Relaxed point defects in Al2MnGeN4 (Pmn21)

Each is one defect in a periodic cell, named by the atoms that it adds and removes. Nearby atoms may have rearranged, and its site needn't be the most stable one. Unless it was free, the lattice is the bulk crystal's, which may come from another functional.

One N vacancy (Al32Ge16Mn16N63, net moment 1 μB), relaxed in r2SCAN:
127
Lattice="0 10.8758 0 12.8096 0 0.0018 6.4034 -16.3137 -10.255" pbc="T T T"
Al 11.204 -14.496 -10.236
Al 14.422 -14.502 -10.239
Al 17.661 -14.502 -10.218
Ge 16.029 -11.849 -10.24
Al 14.419 -9.063 -10.247
Al 17.615 -9.069 -10.248
Ge 9.601 -6.396 -10.241
Ge 16.023 -6.4 -10.233
Mn 6.409 -6.343 -10.246
N 16.044 -12.008 -8.375
N 9.645 -11.897 -8.388
N 7.88 -9.017 -8.373
N 11.344 -8.98 -8.368
N 14.278 -9.009 -8.36
N 17.745 -9.041 -8.36
N 9.578 -6.463 -8.372
N 16.008 -6.529 -8.37
N 14.256 -3.579 -8.355
N 11.257 -3.584 -8.345
N 17.898 -3.6 -8.34
N 6.443 -11.75 -8.145
N 12.817 -11.729 -8.141
N 6.378 -6.364 -8.134
N 12.797 -6.286 -8.138
Mn 9.277 -4.395 -7.818
Mn 16.009 -9.993 -7.708
Ge 6.418 -9.924 -7.682
Mn 9.62 -9.924 -7.689
Ge 12.804 -9.908 -7.683
Al 7.992 -7.258 -7.688
Al 17.602 -7.278 -7.68
Al 11.189 -7.217 -7.69
Al 14.399 -7.246 -7.686
Ge 12.765 -4.473 -7.684
Mn 16.07 -4.508 -7.728
Al 4.855 -1.852 -7.681
Al 8.067 -1.775 -7.715
Al 11.213 -1.812 -7.69
Al 14.415 -1.823 -7.687
Ge 6.612 -4.54 -7.643
N 4.658 -7.324 -5.798
N 8.137 -7.318 -5.801
N 11.063 -7.304 -5.805
N 14.539 -7.306 -5.8
N 6.391 -4.387 -5.755
N 12.793 -4.347 -5.82
N 4.679 -1.878 -5.797
N 8.146 -1.885 -5.826
N 11.073 -1.862 -5.805
N 14.547 -1.871 -5.802
N 6.41 1.075 -5.815
N 12.806 1.09 -5.816
N 9.581 -4.577 -5.639
N 16.005 -4.586 -5.587
N 16.013 0.845 -5.574
N 9.607 0.853 -5.567
Mn 12.8 -6.348 -5.152
Al 11.181 -3.63 -5.15
Ge 3.201 -6.4 -5.128
Mn 6.394 -6.373 -5.131
Ge 9.596 -6.385 -5.141
Al 4.797 -3.639 -5.121
Al 7.996 -3.641 -5.119
Al 14.404 -3.629 -5.136
Ge 3.208 -0.971 -5.123
Ge 9.611 -0.962 -5.118
Mn 6.414 -0.926 -5.139
Mn 12.811 -0.913 -5.142
Al 4.803 1.802 -5.124
Al 8.01 1.81 -5.115
Al 11.205 1.818 -5.119
Al 14.414 1.812 -5.13
N 11.332 -3.57 -3.253
N 3.204 -1.091 -3.255
N 9.606 -1.085 -3.251
N 3.21 4.354 -3.26
N 9.61 4.359 -3.265
N 4.936 -3.566 -3.229
N 7.877 -3.564 -3.231
N 14.268 -3.566 -3.247
N 4.946 1.867 -3.236
N 7.878 1.866 -3.227
N 11.35 1.868 -3.229
N 14.282 1.875 -3.24
N 6.41 -0.853 -3.008
N 12.811 -0.849 -3.007
N 6.411 4.582 -3
N 12.809 4.587 -3.02
Al 4.807 -1.811 -2.557
Al 8.008 -1.812 -2.551
Al 11.211 -1.815 -2.561
Al 14.408 -1.813 -2.561
Mn 3.208 0.911 -2.601
Mn 9.616 0.915 -2.558
Ge 12.823 0.965 -2.55
Al 4.811 3.625 -2.562
Al 8.013 3.627 -2.558
Al 11.212 3.627 -2.563
Al 14.412 3.64 -2.581
Mn 9.607 6.35 -2.57
Mn 3.197 6.357 -2.591
Ge 6.407 6.401 -2.556
Ge 12.803 6.402 -2.566
Ge 6.41 0.962 -2.545
N 6.409 1.094 -0.677
N 12.859 1.103 -0.674
N 1.758 3.605 -0.693
N 4.677 3.571 -0.673
N 8.156 3.565 -0.671
N 11.091 3.561 -0.673
N 6.41 6.533 -0.687
N 12.813 6.524 -0.696
N 1.735 9.011 -0.676
N 4.669 9.021 -0.669
N 8.151 9.011 -0.666
N 11.082 9.005 -0.671
N 3.215 0.853 -0.47
N 3.213 6.311 -0.464
N 9.638 0.862 -0.416
N 9.613 6.283 -0.439
Al 1.661 1.855 -0.04
Mn 0.012 4.523 -0.021
Ge 3.229 4.507 -0.001
Mn 6.419 4.528 -0.02
Al 1.607 7.253 -0.005
Al 4.809 7.265 0.001
Mn 6.41 9.965 -0.009
